Cs4Na4Po3Te (I4mm)

This crystal was modelled from CsNaPo (P4/nmm; itself a constructed crystal) by replacing 25% of the Po by Te in an ordered pattern.

Our DFT code relaxed the cell in HSE06, with our DFT code's soft PAW datasets, plane waves to 600 eV, Gaussian smearing of 0.02 eV, and energies, forces and stresses corrected to twice the k-points along each axis by r2SCAN's change. That geometry also served for r2SCAN+SOC (our DFT code). A copy was also relaxed with r2SCAN (our DFT code).

Computing times, on virtual CPUs of a shared AMD EPYC server
Method | k-points | One run
HSE06 (our DFT code) | 2×2×2 | 1.8 min on 2 CPUs
r2SCAN (our DFT code) | 4×4×4 | 1.9 min on 2 CPUs
r2SCAN+SOC (our DFT code) | 4×4×4 | 3.5 min on 6 CPUs
SCAN+rVV10 (VASP) | 4×4×4 | not given
B1WC (VASP) | 2×2×2 | not given
One run is the wall time to compute the 12-atom cell from scratch, at fixed geometry with those k-points, plus any analysis of its bands, orbitals and charges, which differs between methods. Semilocal runs correct the energies, forces and stresses of HSE06 (our DFT code) for a coarse k-mesh, and a single run's time leaves them out.

Spin-orbit coupling splits the 6p bands of Po by 2 eV or more, so the gaps, masses and densities of states of a method without it are rough. The HSE06 k-mesh is coarse, which can put its gap about 0.05 eV off.

The crystal is tetragonal (I4mm). Its primitive cell in POSCAR format:
Cs4Na4Po3Te
1.0
-5.4167 5.4167 0
-5.4167 -5.4167 0
5.4167 0 8.7415
Na Cs Te Po
4 4 1 3
Direct
0.0016 0.0016 0.9979
0.4963 0.4963 0.9979
0.0016 0.4963 0.9979
0.4963 0.0016 0.9979
0.9222 0.9222 0.3444
0.4205 0.4205 0.3411
0.5801 0.0801 0.6602
0.0801 0.5801 0.6602
0.1506 0.1506 0.8012
0.6483 0.6483 0.7966
0.3512 0.8512 0.2025
0.8512 0.3512 0.2025

Band gap (eV): HSE06 gives 2.22, r2SCAN gives 2.05, r2SCAN+SOC gives 1.46
Formation energy (eV/atom): HSE06 gives −1.064, r2SCAN gives −1.142
Volume per atom (Å³): HSE06 gives 42.75, r2SCAN gives 42.72
Harmonic-mean electron mass (m_e): r2SCAN gives 0.215
Harmonic-mean hole mass (m_e): r2SCAN gives 0.88

In HSE06 the gap is indirect.

At 0 K, HSE06 finds no imaginary vibration at the zone centre.